Relaxed structures: Pna21 MgSiN2(010) on R-3m B(01-12)

1 cell of MgSiN2(010) on 1 of B(01-12), with [001] along [2-1-10]; the film is strained by −1.6% and −4.2% in the plane and +2.9% along its normal. The learned potential PET-MAD placed the film on the substrate, for up to three pairs of terminations. DFT then relaxed up to 6 Å on each side of the interface, with the rest of the substrate held and the rest of the film rigid, and the same atoms of each slab alone.

The interface (60 B, 12 Mg, 24 N and 12 Si atoms), relaxed in r2SCAN+rVV10:
108
Lattice="4.896 0 0 0 5.0373 0 0 0 50.4" pbc="T T F"
B 2.45 2.429 6.952
B 1.639 3.79 7.303
B 3.258 3.792 7.299
B 0.881 2.325 7.847
B 4.014 2.328 7.844
B 2.448 1.377 8.291
B 2.449 4.796 8.404
B 0.984 3.832 8.894
B 3.911 3.833 8.892
B 1.583 2.267 9.52
B 3.313 2.269 9.519
B 2.447 3.778 9.902
B 4.895 4.814 10.282
B 0.874 1.282 10.67
B 4.024 1.284 10.668
B 1.443 4.736 11.316
B 3.453 4.736 11.316
B 0 3.766 11.764
B 0 2.107 11.904
B 1.443 1.138 12.353
B 3.453 1.138 12.353
B 0.871 4.613 13.013
B 4.025 4.613 13.013
B 0 1.101 13.384
B 2.448 2.114 13.794
B 1.577 3.64 14.165
B 3.319 3.64 14.165
B 1.005 2.078 14.825
B 3.891 2.078 14.825
B 2.448 1.108 15.274
B 2.448 4.487 15.414
B 1.005 3.517 15.863
B 3.891 3.517 15.863
B 1.577 1.955 16.523
B 3.319 1.955 16.523
B 2.448 3.481 16.894
B 0 4.494 17.303
B 0.871 0.982 17.675
B 4.025 0.982 17.675
B 1.443 4.457 18.335
B 3.453 4.457 18.335
B 0 3.488 18.783
B 0 1.828 18.924
B 1.439 0.859 19.381
B 3.45 0.856 19.368
B 0.866 4.333 20.036
B 4.02 4.329 20.021
B 4.883 0.82 20.404
B 2.437 1.835 20.82
B 1.572 3.366 21.197
B 3.31 3.357 21.164
B 3.879 1.781 21.835
B 0.993 1.806 21.86
B 2.426 0.856 22.307
B 2.462 4.237 22.427
B 3.99 3.247 22.801
B 0.943 3.28 22.849
B 3.306 1.738 23.533
B 1.505 1.762 23.597
B 2.614 3.322 23.908
N 1.071 0.978 24.828
Mg 0.266 4.117 24.906
Si 2.768 0.759 25.152
N 3.04 4.037 25.255
N 3.13 1.574 26.635
Mg 0.331 1.508 26.687
Si 2.642 3.233 26.773
N 0.928 3.456 26.893
N 3.388 3.861 28.183
Mg 2.728 0.73 28.427
Si 0.212 4.002 28.373
N 0.65 0.627 28.592
N 0.652 3.147 29.831
Si 0.219 1.478 30.044
Mg 2.739 3.271 30.061
N 3.397 1.342 30.257
N 0.949 0.908 31.51
Si 2.667 0.771 31.713
Mg 0.289 4.011 31.702
N 3.104 4.147 31.92
N 3.104 1.627 33.163
Mg 0.289 1.492 33.38
Si 2.666 3.289 33.37
N 0.948 3.427 33.571
N 3.396 3.86 34.826
Mg 2.739 0.757 35.02
Si 0.217 3.996 35.029
N 0.656 0.62 35.238
N 0.655 3.14 36.479
Si 0.218 1.478 36.688
Mg 2.74 3.276 36.697
N 3.397 1.342 36.892
N 0.949 0.908 38.145
Si 2.667 0.771 38.348
Mg 0.289 4.011 38.337
N 3.1 4.143 38.557
N 3.094 1.624 39.803
Mg 0.283 1.498 39.982
Si 2.664 3.291 40.01
N 0.944 3.435 40.2
N 3.394 3.867 41.469
Mg 2.703 0.753 41.68
Si 0.213 4 41.661
N 0.665 0.625 41.843
Si 0.002 1.627 43.039
N 0.692 3.159 43.099
Mg 2.714 3.277 43.389
N 3.367 1.344 43.534

The strained slab of Pna21 MgSiN2(010) alone (12 Mg, 24 N and 12 Si atoms), relaxed in r2SCAN+rVV10:
48
Lattice="4.896 0 0 0 5.0373 0 0 0 32" pbc="T T F"
N 0.907 0.884 6.644
Mg 0.25 3.988 6.797
Si 2.438 0.599 7.145
N 3.126 4.103 7.092
N 3.098 1.597 8.351
Mg 0.243 1.475 8.497
Si 2.647 3.262 8.53
N 0.93 3.401 8.721
N 3.377 3.828 9.994
Mg 2.719 0.725 10.213
Si 0.202 3.974 10.182
N 0.633 0.607 10.387
N 0.642 3.124 11.641
Si 0.207 1.456 11.847
Mg 2.726 3.25 11.863
N 3.385 1.317 12.056
N 0.937 0.884 13.308
Si 2.655 0.747 13.511
Mg 0.278 3.987 13.501
N 3.092 4.123 13.719
N 3.092 1.603 14.962
Mg 0.277 1.468 15.178
Si 2.654 3.265 15.168
N 0.936 3.403 15.37
N 3.384 3.836 16.625
Mg 2.727 0.733 16.818
Si 0.205 3.972 16.828
N 0.644 0.596 17.037
N 0.644 3.116 18.278
Si 0.206 1.454 18.486
Mg 2.728 3.252 18.495
N 3.385 1.317 18.69
N 0.937 0.884 19.943
Si 2.655 0.747 20.146
Mg 0.278 3.987 20.136
N 3.088 4.119 20.356
N 3.082 1.599 21.601
Mg 0.271 1.474 21.78
Si 2.652 3.266 21.809
N 0.932 3.411 21.998
N 3.382 3.842 23.267
Mg 2.691 0.729 23.479
Si 0.201 3.976 23.46
N 0.653 0.6 23.641
Si 4.886 1.603 24.837
N 0.68 3.134 24.897
Mg 2.702 3.253 25.188
N 3.355 1.319 25.332

The interface (60 B, 12 Mg, 24 N and 12 Si atoms), relaxed in r2SCAN+rVV10:
108
Lattice="4.896 0 0 0 5.0373 0 0 0 50.4" pbc="T T F"
B 2.45 2.429 6.959
B 1.639 3.79 7.31
B 3.258 3.792 7.306
B 0.881 2.325 7.855
B 4.014 2.328 7.851
B 2.448 1.377 8.298
B 2.449 4.796 8.411
B 0.984 3.832 8.901
B 3.911 3.833 8.899
B 1.583 2.267 9.527
B 3.313 2.269 9.526
B 2.447 3.778 9.909
B 4.895 4.814 10.289
B 0.874 1.282 10.677
B 4.024 1.284 10.675
B 1.443 4.736 11.323
B 3.453 4.736 11.323
B 0 3.766 11.771
B 0 2.107 11.912
B 1.443 1.138 12.36
B 3.453 1.138 12.36
B 0.871 4.613 13.02
B 4.025 4.613 13.02
B 0 1.101 13.392
B 2.448 2.114 13.801
B 1.577 3.64 14.172
B 3.319 3.64 14.172
B 1.005 2.078 14.832
B 3.891 2.078 14.832
B 2.448 1.108 15.281
B 2.448 4.487 15.421
B 1.005 3.517 15.87
B 3.891 3.517 15.87
B 1.577 1.955 16.53
B 3.319 1.955 16.53
B 2.448 3.481 16.901
B 0 4.494 17.311
B 0.871 0.982 17.682
B 4.025 0.982 17.682
B 1.443 4.457 18.342
B 3.453 4.457 18.342
B 0 3.488 18.791
B 0 1.828 18.931
B 1.438 0.86 19.397
B 3.447 0.854 19.373
B 0.862 4.333 20.047
B 4.017 4.33 20.017
B 4.878 0.82 20.413
B 2.425 1.836 20.841
B 1.584 3.369 21.207
B 3.311 3.355 21.151
B 3.892 1.79 21.828
B 1.002 1.817 21.921
B 2.433 0.872 22.353
B 2.483 4.252 22.403
B 4.025 3.273 22.759
B 0.968 3.311 22.875
B 3.358 1.788 23.524
B 1.592 1.851 23.69
B 2.692 3.38 23.89
Mg 0.428 4.138 24.978
N 1.249 1.103 25.097
N 3.167 4.115 25.101
Si 3.025 0.768 25.151
N 3.692 1.371 26.606
Si 0.5 1.591 26.666
Mg 2.963 3.267 26.844
N 0.887 3.245 26.896
N 0.986 0.704 28.105
Mg 3.033 0.791 28.428
Si 0.507 4.083 28.359
N 3.702 3.935 28.625
N 1.248 3.512 29.824
Mg 0.596 1.563 30.012
Si 2.962 3.358 30.058
N 3.397 1.692 30.261
N 3.397 4.21 31.502
Si 2.959 0.835 31.711
Mg 0.585 4.074 31.72
N 1.242 0.971 31.915
N 3.691 1.405 33.168
Si 0.512 1.541 33.371
Mg 3.031 3.339 33.361
N 0.95 3.203 33.578
N 0.949 0.685 34.821
Mg 3.031 0.821 35.038
Si 0.512 4.061 35.027
N 3.689 3.923 35.229
N 1.241 3.49 36.484
Mg 0.585 1.556 36.678
Si 2.959 3.354 36.687
N 3.397 1.692 36.896
N 3.397 4.21 38.137
Si 2.959 0.835 38.346
Mg 0.585 4.074 38.355
N 1.245 0.972 38.555
N 3.691 1.399 39.804
Si 0.51 1.543 40.011
Mg 3.034 3.329 39.956
N 0.952 3.213 40.204
N 0.937 0.701 41.47
Mg 3.022 0.779 41.695
Si 0.531 4.074 41.656
N 3.707 3.942 41.823
Si 2.87 3.109 43.021
N 1.249 3.493 43.107
Mg 0.54 1.56 43.384
N 3.394 1.651 43.536

The strained slab of Pna21 MgSiN2(010) alone (12 Mg, 24 N and 12 Si atoms), relaxed in r2SCAN+rVV10:
48
Lattice="4.896 0 0 0 5.0373 0 0 0 32" pbc="T T F"
N 3.378 4.153 6.65
Mg 0.525 4.068 6.802
N 1.231 0.96 7.082
Si 2.853 0.578 7.16
N 3.69 1.411 8.365
Si 0.515 1.546 8.531
Mg 3.009 3.288 8.49
N 0.926 3.212 8.72
N 0.937 0.688 9.991
Mg 3.02 0.801 10.232
Si 0.495 4.055 10.18
N 3.674 3.909 10.386
N 1.227 3.483 11.641
Mg 0.571 1.55 11.846
Si 2.945 3.345 11.846
N 3.382 1.679 12.061
N 3.382 4.197 13.303
Si 2.945 0.822 13.511
Mg 0.571 4.061 13.52
N 1.228 0.958 13.715
N 3.676 1.392 14.968
Si 0.497 1.528 15.171
Mg 3.016 3.326 15.161
N 0.935 3.19 15.378
N 0.935 0.672 16.621
Mg 3.016 0.808 16.838
Si 0.497 4.048 16.828
N 3.675 3.91 17.03
N 1.226 3.477 18.284
Mg 0.57 1.543 18.478
Si 2.944 3.341 18.487
N 3.382 1.679 18.696
N 3.382 4.197 19.937
Si 2.945 0.822 20.146
Mg 0.571 4.061 20.155
N 1.23 0.959 20.355
N 3.676 1.386 21.604
Si 0.495 1.53 21.812
Mg 3.02 3.316 21.756
N 0.937 3.2 22.004
N 0.922 0.688 23.27
Mg 3.007 0.766 23.496
Si 0.516 4.061 23.457
N 3.693 3.929 23.623
Si 2.856 3.096 24.822
N 1.234 3.48 24.907
Mg 0.525 1.547 25.184
N 3.379 1.638 25.336
